Relaxed structures from a DFT study of an adlayer of acac on Mo(321)

They can include metastable forms and reference structures, such as a clean host or a free molecule. Learned potentials proposed many of the starting structures, and made any amorphous part.

A slab (C45H63Mo99O18), relaxed in rev-vdW-DF2 with the first 45 atoms held:
225
Lattice="13.6343 0 0 -5.9991 12.2436 0 0 0 30" pbc="T T F"
Mo 0 0 6
Mo 2.363 1.36 6
Mo 4.727 2.721 6
Mo 7.09 4.081 6
Mo 9.453 5.442 6
Mo -1.818 6.802 6
Mo 0.545 8.162 6
Mo 2.909 9.523 6
Mo 5.272 10.883 6
Mo 9.271 0.291 6.841
Mo 11.635 1.652 6.841
Mo 0.364 3.012 6.841
Mo 2.727 4.373 6.841
Mo 5.09 5.733 6.841
Mo 7.453 7.093 6.841
Mo -3.818 8.454 6.841
Mo -1.454 9.814 6.841
Mo 0.909 11.175 6.841
Mo 4.908 0.583 7.683
Mo 7.272 1.943 7.683
Mo 9.635 3.304 7.683
Mo -1.636 4.664 7.683
Mo 0.727 6.025 7.683
Mo 3.09 7.385 7.683
Mo 5.454 8.745 7.683
Mo 7.817 10.106 7.683
Mo -3.454 11.466 7.683
Mo 0.545 0.875 8.525
Mo 2.909 2.235 8.525
Mo 5.272 3.595 8.525
Mo 7.635 4.956 8.525
Mo 9.998 6.316 8.525
Mo -1.272 7.677 8.525
Mo 1.091 9.037 8.525
Mo 3.454 10.397 8.525
Mo 5.817 11.758 8.525
Mo 9.817 1.166 9.366
Mo 12.18 2.526 9.366
Mo 0.909 3.887 9.366
Mo 3.272 5.247 9.366
Mo 5.636 6.608 9.366
Mo 7.999 7.968 9.366
Mo -3.272 9.328 9.366
Mo -0.909 10.689 9.366
Mo 1.454 12.049 9.366
Mo 3.093 0.126 10.188
Mo 5.458 1.486 10.209
Mo 7.822 2.827 10.243
Mo 10.188 4.19 10.208
Mo -1.086 5.561 10.242
Mo 1.268 6.906 10.218
Mo 3.629 8.272 10.2
Mo 5.993 9.638 10.19
Mo -5.268 11.01 10.194
Mo 12.379 0.434 11.047
Mo 1.113 1.795 11.016
Mo 5.858 4.489 11.035
Mo 3.495 3.147 11.06
Mo 8.231 5.842 11.051
Mo -3.067 7.217 11.075
Mo -0.711 8.585 11.096
Mo 1.654 9.943 11.086
Mo 4.005 11.307 11.068
Mo 8.53 8.855 11.84
Mo 7.986 0.692 11.914
Mo -0.928 3.413 11.931
Mo 3.801 6.131 11.877
Mo 6.182 7.473 11.857
Mo -2.741 10.242 11.879
Mo -0.346 11.609 11.88
Mo 10.352 2.065 11.953
Mo 1.429 4.785 11.959
Mo 3.707 0.958 12.712
Mo 8.395 3.64 12.739
Mo 1.901 7.746 12.736
Mo 4.309 9.129 12.7
Mo 6.659 10.477 12.703
Mo -4.696 11.893 12.692
Mo 6.053 2.312 12.796
Mo 10.783 5.057 12.764
Mo -0.435 6.368 12.827
Mo 12.94 1.282 13.41
Mo 4.015 4.007 13.428
Mo 6.319 5.327 13.383
Mo 1.583 2.618 13.477
Mo 8.686 6.716 13.495
Mo -2.68 8.207 13.515
Mo -0.279 9.465 13.504
Mo 4.532 12.101 13.454
Mo 2.082 10.821 13.554
Mo -2.175 11.142 14.239
Mo 6.789 8.427 14.268
Mo 4.397 7.029 14.365
O 1.497 8.976 14.448
Mo -4.524 9.805 14.368
Mo 6.235 0.256 14.515
Mo 8.453 1.38 14.536
O 3.828 10.271 14.514
Mo 11.008 2.932 14.599
Mo -0.314 4.021 14.563
Mo 2.233 5.764 14.587
O -1.002 7.633 14.682
O 10.86 4.968 14.826
O 2.651 3.644 15.146
O 11.744 1.035 15.156
C 9.976 5.941 15.224
H 7.764 6.042 15.161
C 1.985 7.998 15.393
H 7.251 11.308 15.352
H 6.551 4.514 15.495
C 4.148 9.345 15.482
H 3.966 1.338 15.565
H 6.197 9.905 15.638
H 4.84 4.123 15.673
C -1.906 7.828 15.692
H 2.226 1.16 15.78
H 8.497 4.494 15.765
C 8.663 5.574 15.77
C -3.104 7.14 15.781
C 3.276 8.373 15.932
O 8.111 8.881 15.993
O -3.559 10.876 15.953
H 0.613 0.279 16.097
O 9.194 0.113 16.19
C 3.124 1.609 16.239
O 8.169 2.627 16.199
C 5.743 4.386 16.241
C 12.203 0.616 16.34
O 0.326 2.708 16.286
C 2.952 3.055 16.323
O -0.659 5.241 16.312
O 5.33 6.713 16.297
H 0.298 6.987 16.329
C 5.306 9.754 16.287
C 7.331 11.936 16.257
H -1.201 9.776 16.356
H 9.88 7.587 16.53
C 0.972 7.82 16.488
H 0.46 8.768 16.49
O 5.99 0.574 16.615
O 2.382 5.793 16.636
H 5.133 10.777 16.646
O 10.837 3.142 16.741
C -1.654 8.848 16.744
H 6.033 3.512 16.817
H 8.467 6.013 16.758
H 3.539 7.938 16.896
C 5.491 5.641 17.005
H 5.486 9.072 17.123
H 3.299 1.187 17.222
H -2.609 9.053 17.22
O 1.233 10.378 17.244
H 7.423 11.341 17.168
C 8.226 8.988 17.303
C -3.675 10.767 17.269
C 9.076 0.182 17.465
C 11.777 1.127 17.541
C 8.296 2.514 17.481
C 3.001 3.739 17.515
H 1.46 7.724 17.459
H -1.006 8.476 17.54
H -1.801 11.691 17.506
C 0.358 2.841 17.565
C -0.656 5.068 17.584
H 6.813 7.441 17.61
C 11.167 2.374 17.723
C 2.625 5.075 17.663
C 5.955 0.593 17.915
H 1.044 0.792 17.947
H 5.101 2.587 17.913
C -4.597 9.939 17.896
H 3.438 10.328 17.917
H 7.415 4.433 18.02
H -2.245 6.455 18.039
C 8.589 1.32 18.12
C -2.625 11.36 18.132
C -0.082 3.979 18.227
H 9.161 4.328 18.151
C 7.584 7.968 18.165
C 8.228 3.769 18.309
H 12.142 0.616 18.428
H 3.244 3.182 18.412
C 5.451 5.629 18.406
C 0.848 10.574 18.413
C 3.582 11.316 18.359
C 0.868 1.731 18.471
C -1.293 6.112 18.466
H 8.332 7.236 18.526
C 5.432 1.829 18.616
H -0.628 6.983 18.557
H 4.65 11.452 18.577
H -2.996 12.197 18.745
H -2.231 10.608 18.833
C 0.264 11.803 18.794
H 5.644 4.668 18.879
H 1.802 2.046 18.954
C 2.409 5.697 19.015
H 2.827 6.708 19.046
O 4.75 7.847 18.968
H 7.13 8.436 19.049
H -4.554 9.921 18.988
H 8.548 1.294 19.208
C 11.035 2.861 19.154
H 10.957 3.95 19.201
H 1.335 5.781 19.22
H 0.154 1.554 19.288
H 4.584 1.559 19.267
H 6.206 2.254 19.271
H -0.062 3.976 19.316
C 5.147 6.707 19.3
H 2.001 8.988 19.344
H 3.056 11.355 19.322
H 8.138 3.541 19.38
H 0.239 8.764 19.431
H -1.462 5.723 19.479
C 1.047 9.512 19.492
H 10.154 2.43 19.642
H 11.906 2.542 19.742
H 2.862 5.088 19.81
H 0.057 11.988 19.851
H 1.019 9.945 20.503
C 5.341 6.424 20.785
H 5.415 5.353 21.02
H 6.273 6.912 21.119
H 4.518 6.878 21.356

A slab (C45H63Mo99O18), relaxed in rev-vdW-DF2 with the first 45 atoms held:
225
Lattice="13.6343 0 0 -5.9991 12.2436 0 0 0 30" pbc="T T F"
Mo 0 0 6
Mo 2.363 1.36 6
Mo 4.727 2.721 6
Mo 7.09 4.081 6
Mo 9.453 5.442 6
Mo -1.818 6.802 6
Mo 0.545 8.162 6
Mo 2.909 9.523 6
Mo 5.272 10.883 6
Mo 9.271 0.291 6.841
Mo 11.635 1.652 6.841
Mo 0.364 3.012 6.841
Mo 2.727 4.373 6.841
Mo 5.09 5.733 6.841
Mo 7.453 7.093 6.841
Mo -3.818 8.454 6.841
Mo -1.454 9.814 6.841
Mo 0.909 11.175 6.841
Mo 4.908 0.583 7.683
Mo 7.272 1.943 7.683
Mo 9.635 3.304 7.683
Mo -1.636 4.664 7.683
Mo 0.727 6.025 7.683
Mo 3.09 7.385 7.683
Mo 5.454 8.745 7.683
Mo 7.817 10.106 7.683
Mo -3.454 11.466 7.683
Mo 0.545 0.875 8.525
Mo 2.909 2.235 8.525
Mo 5.272 3.595 8.525
Mo 7.635 4.956 8.525
Mo 9.998 6.316 8.525
Mo -1.272 7.677 8.525
Mo 1.091 9.037 8.525
Mo 3.454 10.397 8.525
Mo 5.817 11.758 8.525
Mo 9.817 1.166 9.366
Mo 12.18 2.526 9.366
Mo 0.909 3.887 9.366
Mo 3.272 5.247 9.366
Mo 5.636 6.608 9.366
Mo 7.999 7.968 9.366
Mo -3.272 9.328 9.366
Mo -0.909 10.689 9.366
Mo 1.454 12.049 9.366
Mo 3.09 0.129 10.198
Mo 5.459 1.485 10.214
Mo 7.815 2.829 10.24
Mo 10.189 4.188 10.21
Mo -1.093 5.555 10.219
Mo 1.272 6.913 10.211
Mo 3.634 8.274 10.196
Mo 6.003 9.644 10.184
Mo -5.259 11.015 10.198
Mo 1.117 1.803 11.05
Mo 5.847 4.492 11.048
Mo 12.397 0.451 11.054
Mo 3.497 3.151 11.074
Mo 8.222 5.834 11.059
Mo -3.078 7.215 11.061
Mo -0.706 8.584 11.084
Mo 1.663 9.954 11.081
Mo 4.02 11.313 11.06
Mo 8.528 8.851 11.845
Mo 7.99 0.696 11.931
Mo 10.357 2.061 11.929
Mo 1.439 4.783 11.921
Mo 3.808 6.151 11.888
Mo 6.188 7.476 11.856
Mo -2.739 10.235 11.882
Mo -0.356 11.594 11.866
Mo -0.917 3.426 11.955
Mo 3.72 0.942 12.708
Mo 8.382 3.646 12.725
Mo 10.757 5.034 12.749
Mo 1.907 7.763 12.719
Mo 4.316 9.156 12.671
Mo 6.681 10.493 12.703
Mo -4.68 11.871 12.719
Mo 6.066 2.281 12.803
Mo -0.478 6.386 12.773
Mo 4.01 4.011 13.449
Mo 6.301 5.332 13.41
Mo 4.589 12.075 13.439
Mo 12.949 1.32 13.451
Mo 1.596 2.655 13.535
Mo 8.684 6.707 13.498
Mo -2.674 8.19 13.498
Mo -0.26 9.447 13.495
Mo 2.078 10.821 13.559
Mo 6.773 8.413 14.286
Mo -2.128 11.113 14.27
Mo 1.988 5.675 14.368
Mo 4.44 7.137 14.356
Mo -4.506 9.767 14.385
Mo 6.179 0.125 14.525
Mo 8.572 1.432 14.489
Mo -0.157 4.223 14.545
O 1.525 8.977 14.482
O 3.864 10.293 14.465
Mo 10.854 2.795 14.592
O -0.976 7.572 14.612
O 10.875 4.825 14.799
O 3.049 3.034 15.101
O 11.821 1.036 15.233
C 10.005 5.85 15.156
H 7.825 6.027 15.289
C 2.158 8.008 15.313
C 4.278 9.34 15.402
H 6.592 4.505 15.541
H 7.457 11.405 15.451
H 4.824 4.33 15.595
C -1.869 7.739 15.632
H 6.292 10.032 15.604
H 8.521 4.413 15.737
C -3.074 7.06 15.702
H 2.286 0.797 15.804
C 8.72 5.487 15.79
H 0.678 6.409 15.819
C 3.37 8.414 15.928
O 8.109 8.808 15.998
O -3.454 10.683 16.019
O 9.178 0.053 16.149
H 4.025 0.729 16.069
O 8.05 2.545 16.198
C 5.723 4.427 16.222
C 1.177 7.337 16.197
C 5.385 9.858 16.223
C 3.145 2.615 16.34
O 2.824 5.413 16.288
O 5.366 6.745 16.334
H 0.385 8.054 16.305
H -1.086 9.633 16.346
H 0.697 0.369 16.357
C 12.266 0.632 16.419
O 0.414 2.805 16.403
O -0.841 5.255 16.379
C 7.433 11.987 16.39
C 3.082 1.166 16.463
H 9.92 7.499 16.467
H 5.132 10.881 16.534
O 6.123 0.201 16.603
C -1.531 8.694 16.714
O 10.756 3.082 16.762
H 5.866 3.494 16.762
H 8.64 5.853 16.824
H 3.613 7.999 16.907
C 5.52 5.666 17.026
H 5.578 9.229 17.097
H 1.603 7.118 17.171
O 1.191 9.837 17.239
H -2.437 8.874 17.286
C 8.216 8.883 17.309
C -3.587 10.554 17.329
H 7.469 11.349 17.278
C 9.07 0.111 17.424
C 3.226 3.442 17.443
C 2.905 4.804 17.404
H -0.821 8.268 17.426
H 2.929 0.856 17.488
C 8.211 2.418 17.472
C 11.783 1.126 17.608
C -0.844 5.098 17.647
C 0.355 2.952 17.671
H 6.585 7.591 17.653
H -1.718 11.483 17.7
C 11.111 2.345 17.756
H 3.414 10.25 17.831
C 6.116 0.223 17.908
H 5.498 2.3 17.907
C -4.558 9.768 17.927
H 7.319 4.326 17.977
H -2.521 6.415 18.042
C 8.563 1.23 18.093
H 1.049 0.921 18.186
H 9.042 4.202 18.245
C 7.492 7.915 18.154
C 8.095 3.649 18.321
C -0.204 4.061 18.31
C -2.55 11.078 18.259
C 3.575 11.228 18.292
H 3.359 2.978 18.415
C 5.473 5.624 18.427
H 8.115 7.024 18.358
C 0.925 10.143 18.415
H 12.141 0.636 18.511
C -1.591 6.084 18.522
H 4.65 11.348 18.485
C 5.571 1.457 18.594
C 0.838 1.883 18.653
C 2.531 5.527 18.672
H 2.897 6.558 18.671
H -0.974 6.973 18.718
H 1.437 5.55 18.756
C 0.431 11.424 18.776
H 5.657 4.651 18.882
H -2.159 10.265 18.892
H -2.956 11.838 18.947
H 4.563 1.249 18.983
O 4.695 7.805 19.035
H -4.536 9.732 19.018
H 7.236 8.364 19.123
H 8.53 1.187 19.18
H 1.74 2.237 19.169
C 10.927 2.826 19.185
H 10.789 3.908 19.233
C 5.121 6.668 19.344
H 0.651 8.197 19.312
H 3.071 11.256 19.266
H 0.081 1.734 19.435
H 7.923 3.405 19.378
H -0.231 4.059 19.399
H 6.194 1.735 19.455
H -1.819 5.641 19.499
H 2.264 8.879 19.54
C 1.19 9.133 19.527
H 2.921 5.001 19.555
H 10.059 2.348 19.653
H 11.8 2.552 19.789
H 0.286 11.639 19.838
H 0.89 9.493 20.521
C 5.262 6.345 20.827
H 5.512 5.293 21.026
H 4.33 6.611 21.348
H 6.057 6.98 21.252

A slab (C45H63Mo99O18), relaxed in rev-vdW-DF2 with the first 45 atoms held:
225
Lattice="13.6343 0 0 -5.9991 12.2436 0 0 0 30" pbc="T T F"
Mo 0 0 6
Mo 2.363 1.36 6
Mo 4.727 2.721 6
Mo 7.09 4.081 6
Mo 9.453 5.442 6
Mo -1.818 6.802 6
Mo 0.545 8.162 6
Mo 2.909 9.523 6
Mo 5.272 10.883 6
Mo 9.271 0.291 6.841
Mo 11.635 1.652 6.841
Mo 0.364 3.012 6.841
Mo 2.727 4.373 6.841
Mo 5.09 5.733 6.841
Mo 7.453 7.093 6.841
Mo -3.818 8.454 6.841
Mo -1.454 9.814 6.841
Mo 0.909 11.175 6.841
Mo 4.908 0.583 7.683
Mo 7.272 1.943 7.683
Mo 9.635 3.304 7.683
Mo -1.636 4.664 7.683
Mo 0.727 6.025 7.683
Mo 3.09 7.385 7.683
Mo 5.454 8.745 7.683
Mo 7.817 10.106 7.683
Mo -3.454 11.466 7.683
Mo 0.545 0.875 8.525
Mo 2.909 2.235 8.525
Mo 5.272 3.595 8.525
Mo 7.635 4.956 8.525
Mo 9.998 6.316 8.525
Mo -1.272 7.677 8.525
Mo 1.091 9.037 8.525
Mo 3.454 10.397 8.525
Mo 5.817 11.758 8.525
Mo 9.817 1.166 9.366
Mo 12.18 2.526 9.366
Mo 0.909 3.887 9.366
Mo 3.272 5.247 9.366
Mo 5.636 6.608 9.366
Mo 7.999 7.968 9.366
Mo -3.272 9.328 9.366
Mo -0.909 10.689 9.366
Mo 1.454 12.049 9.366
Mo 3.082 0.115 10.226
Mo 5.442 1.475 10.215
Mo 7.812 2.835 10.207
Mo 10.176 4.21 10.197
Mo -1.078 5.559 10.225
Mo 1.275 6.912 10.225
Mo 3.651 8.279 10.219
Mo 5.998 9.636 10.225
Mo -5.261 11.001 10.222
Mo 12.388 0.409 11.04
Mo 1.114 1.774 11.044
Mo 3.471 3.123 11.035
Mo 5.845 4.495 11.038
Mo 8.19 5.849 11.026
Mo -3.052 7.231 11.044
Mo -0.716 8.567 11.033
Mo 4.024 11.3 11.022
Mo 1.676 9.925 11.066
Mo 7.97 0.7 11.889
Mo 10.338 2.078 11.881
Mo -0.927 3.437 11.867
Mo 1.449 4.772 11.941
Mo 3.822 6.136 11.871
Mo 6.18 7.494 11.945
Mo 8.538 8.861 11.862
Mo -2.73 10.223 11.944
Mo -0.38 11.57 11.868
Mo 10.752 5.097 12.728
Mo 1.876 7.749 12.743
Mo 3.705 0.974 12.813
Mo 6.045 2.317 12.784
Mo 8.394 3.721 12.754
Mo -0.497 6.418 12.809
Mo 4.243 9.111 12.804
Mo 6.558 10.511 12.767
Mo -4.661 11.845 12.791
Mo 12.857 1.295 13.418
Mo 4.05 4.017 13.42
Mo 8.759 6.747 13.405
Mo -0.229 9.427 13.438
Mo 2.201 10.79 13.402
Mo 4.477 12.157 13.418
Mo 1.591 2.635 13.457
Mo 6.321 5.347 13.516
Mo -2.515 8.129 13.529
Mo 10.956 2.951 14.314
Mo 6.143 0.162 14.396
Mo 8.582 1.674 14.377
Mo -0.447 4.304 14.384
Mo 4.326 6.977 14.422
Mo -4.628 9.784 14.393
Mo 2.219 5.618 14.47
Mo 6.941 8.433 14.488
Mo -1.998 11.118 14.463
H 12.035 0.209 15.054
O 0.94 10.342 15.084
O 9.607 0.073 15.373
H -0.054 1.148 15.383
O 3.5 4.093 15.392
O 8.258 6.877 15.383
O 0.938 3.174 15.479
H 1.655 7.889 15.469
O -3.224 8.676 15.493
O 5.704 5.85 15.657
H -0.06 8.121 15.782
C 12.726 0.603 15.865
H 4.36 1.62 15.893
H 5.668 2.772 15.867
H 10.344 5.411 15.851
H 8.946 4.369 16.084
H 2.436 1.395 16.18
C 0.945 8.311 16.21
H 5.456 10.698 16.164
O 8.327 2.284 16.35
O 11.287 2.433 16.331
O -1.007 4.873 16.332
O 3.788 7.822 16.274
C 1.126 9.754 16.277
O -4.994 10.627 16.303
H 7.188 11.945 16.275
H -1.87 6.753 16.404
O 6.47 0.312 16.49
C 4.792 2.468 16.462
C 3.817 3.559 16.539
C 9.491 5.223 16.523
C 8.598 6.397 16.55
H 3.962 9.895 16.538
O 6.601 8.571 16.63
O -1.435 10.319 16.636
C 3.823 11.999 16.62
C 0.926 2.763 16.72
O 1.838 5.681 16.679
C 11.989 1.451 16.829
H 7.026 3.977 16.838
C -3.122 8.438 16.769
C 4.583 10.757 16.83
C 5.645 5.639 16.944
C 1.739 1.577 17.008
H 1.094 0.697 17.076
C -2.146 7.45 17.2
H 1.024 7.798 17.161
H -3.119 11.991 17.19
H 5.117 2.131 17.447
C 1.293 10.515 17.405
C 8.747 1.817 17.488
C -0.679 4.452 17.509
H 9.859 4.94 17.513
C 4.043 7.468 17.489
H -1.233 7.949 17.55
C -4.686 10.199 17.497
C 0.873 11.859 17.489
C 9.355 0.571 17.643
C 6.457 4.559 17.566
C 0.195 3.386 17.706
C 3.238 4.03 17.693
C 2.315 5.095 17.716
C 8.063 6.978 17.681
C 7.11 8.009 17.676
C -3.856 9.13 17.728
H 4.354 0.51 17.752
C 4.867 6.398 17.81
C -1.674 10.655 17.857
H 4.91 10.662 17.87
H 2.268 1.694 17.956
C -2.366 11.965 17.977
H 5.793 3.895 18.131
H -2.56 6.914 18.055
C 12.127 1.077 18.165
H 12.663 0.146 18.274
H 7.144 4.987 18.298
H 1.444 9.988 18.342
H 3.595 9.303 18.521
H 3.537 3.59 18.646
H 2.315 8.105 18.618
C 3.404 8.23 18.616
H 9.604 0.257 18.654
C 8.516 2.643 18.722
H 0.32 3.003 18.716
H 9.083 3.578 18.66
C -1.194 5.125 18.748
H 8.403 6.613 18.652
C -5.231 10.922 18.698
H -5.015 11.994 18.668
H 6.412 1.239 18.85
H 7.458 2.887 18.843
H -2.288 5.136 18.773
H -0.815 6.153 18.812
H -3.691 8.823 18.758
H 7.315 10.811 18.755
C 6.684 0.182 18.881
H 4.936 6.114 18.86
H 5.927 9.255 19.017
H -2.814 12.164 18.957
C 1.912 5.541 19.103
H 1.217 6.383 19.108
O 0.141 8.218 19.096
C 6.662 8.446 19.057
C -1.418 10.047 19.119
C 11.729 1.66 19.402
H -0.107 11.866 19.395
H 7.592 0.058 19.484
O 11.184 2.769 19.548
H 8.868 2.122 19.616
H -0.869 4.571 19.633
H 1.46 4.697 19.643
H 6.216 7.599 19.593
H 3.784 7.891 19.587
H -4.794 10.516 19.62
H 2.812 5.818 19.671
H 7.527 8.766 19.653
C -0.65 8.994 19.685
H -1.941 10.604 19.899
C 12.056 0.831 20.648
H 5.698 12.036 20.553
H 13.148 0.777 20.802
C -0.771 8.813 21.197
H -0.991 7.755 21.406
H 11.599 1.299 21.527
H 0.203 9.033 21.663
H -1.539 9.442 21.665

A slab (Mo99), relaxed in rev-vdW-DF2 with the first 45 atoms held:
99
Lattice="13.6343 0 0 -5.9991 12.2436 0 0 0 30" pbc="T T F"
Mo 0 0 6
Mo 2.363 1.36 6
Mo 4.727 2.721 6
Mo 7.09 4.081 6
Mo 9.453 5.442 6
Mo -1.818 6.802 6
Mo 0.545 8.162 6
Mo 2.909 9.523 6
Mo 5.272 10.883 6
Mo 9.271 0.291 6.841
Mo 11.635 1.652 6.841
Mo 0.364 3.012 6.841
Mo 2.727 4.373 6.841
Mo 5.09 5.733 6.841
Mo 7.453 7.093 6.841
Mo -3.818 8.454 6.841
Mo -1.454 9.814 6.841
Mo 0.909 11.175 6.841
Mo 4.908 0.583 7.683
Mo 7.272 1.943 7.683
Mo 9.635 3.304 7.683
Mo -1.636 4.664 7.683
Mo 0.727 6.025 7.683
Mo 3.09 7.385 7.683
Mo 5.454 8.745 7.683
Mo 7.817 10.106 7.683
Mo -3.454 11.466 7.683
Mo 0.545 0.875 8.525
Mo 2.909 2.235 8.525
Mo 5.272 3.595 8.525
Mo 7.635 4.956 8.525
Mo 9.998 6.316 8.525
Mo -1.272 7.677 8.525
Mo 1.091 9.037 8.525
Mo 3.454 10.397 8.525
Mo 5.817 11.758 8.525
Mo 9.817 1.166 9.366
Mo 12.18 2.526 9.366
Mo 0.909 3.887 9.366
Mo 3.272 5.247 9.366
Mo 5.636 6.608 9.366
Mo 7.999 7.968 9.366
Mo -3.272 9.328 9.366
Mo -0.909 10.689 9.366
Mo 1.454 12.049 9.366
Mo 3.103 0.113 10.218
Mo 5.467 1.474 10.217
Mo 7.83 2.834 10.217
Mo 10.194 4.194 10.217
Mo -1.077 5.555 10.217
Mo 1.286 6.915 10.218
Mo 3.649 8.276 10.218
Mo 6.012 9.636 10.217
Mo -5.259 10.996 10.217
Mo 12.394 0.418 11.074
Mo 1.123 1.778 11.074
Mo 3.486 3.138 11.074
Mo 5.85 4.499 11.074
Mo 8.213 5.859 11.074
Mo -3.058 7.219 11.073
Mo -0.695 8.579 11.074
Mo 1.669 9.94 11.074
Mo 4.032 11.301 11.074
Mo 8.024 0.708 11.912
Mo 10.387 2.068 11.911
Mo -0.884 3.428 11.911
Mo 1.48 4.789 11.912
Mo 3.843 6.149 11.912
Mo 6.206 7.51 11.912
Mo 8.569 8.869 11.911
Mo -2.701 10.23 11.911
Mo -0.338 11.591 11.912
Mo 3.645 0.984 12.775
Mo 6.011 2.344 12.775
Mo 8.373 3.705 12.775
Mo 10.736 5.064 12.775
Mo -0.535 6.425 12.775
Mo 1.829 7.785 12.775
Mo 4.192 9.146 12.775
Mo 6.555 10.507 12.774
Mo -4.716 11.867 12.775
Mo 12.883 1.238 13.485
Mo 1.612 2.598 13.486
Mo 3.974 3.959 13.486
Mo 6.339 5.32 13.485
Mo 8.701 6.68 13.485
Mo -2.568 8.04 13.486
Mo -0.207 9.399 13.486
Mo 2.156 10.76 13.486
Mo 4.52 12.12 13.486
Mo 6.185 0.165 14.227
Mo 8.545 1.523 14.227
Mo 10.909 2.885 14.227
Mo -0.361 4.244 14.227
Mo 2.001 5.605 14.228
Mo 4.366 6.967 14.228
Mo 6.729 8.327 14.228
Mo -4.543 9.686 14.227
Mo -2.181 11.045 14.226
